Relaxed structures from a DFT study of a free-standing (100) film of 8 cation layers cut from polar orthorhombic (Pca21) ZrO2; polar axis c, in-plane lattice relaxed, with areas as cut, bare

They can include metastable forms, forms that only their symmetry keeps from distorting, and reference structures, such as a clean host or a free molecule. Many lattices were held, and may come from another functional. Learned potentials proposed many of the starting structures, and made any amorphous part.

A film (32 O and 16 Zr atoms), relaxed in r2SCAN+rVV10 with the lattice free:
48
Lattice="5.1114 0.3066 0 0.3078 5.1116 0 0 0 34.2" pbc="T T F"
O 5.03 0.381 7.003
O 2.628 2.783 7.003
Zr 3.831 1.583 8.038
Zr 1.429 3.986 8.038
O 2.476 0.23 8.875
O 5.185 2.939 8.875
O 5.05 0.402 9.65
O 2.648 2.804 9.649
Zr 1.262 1.42 10.519
Zr 3.972 4.129 10.519
O 2.843 0.599 11.518
O 0.441 3.002 11.518
O 0.301 0.46 12.264
O 3.01 3.169 12.264
Zr 3.808 1.565 13.266
Zr 1.406 3.968 13.266
O 2.471 0.23 14.201
O 5.181 2.94 14.2
O 5.027 0.384 14.798
O 2.625 2.786 14.798
Zr 1.249 1.411 15.732
Zr 3.958 4.12 15.732
O 2.861 0.621 16.745
O 0.459 3.023 16.745
O 0.306 0.468 17.455
O 3.015 3.177 17.455
Zr 3.804 1.564 18.468
Zr 1.403 3.967 18.468
O 2.471 0.23 19.402
O 5.181 2.94 19.402
O 5.027 0.384 19.999
O 2.625 2.786 19.999
Zr 1.252 1.412 20.934
Zr 3.962 4.121 20.934
O 2.856 0.614 21.936
O 0.454 3.017 21.936
O 0.287 0.447 22.682
O 2.997 3.156 22.682
Zr 3.817 1.574 23.681
Zr 1.416 3.977 23.681
O 2.493 0.249 24.55
O 5.203 2.959 24.55
O 5.031 0.384 25.325
O 2.629 2.787 25.324
Zr 1.274 1.431 26.162
Zr 3.984 4.14 26.162
O 2.474 0.229 27.197
O 5.183 2.938 27.196
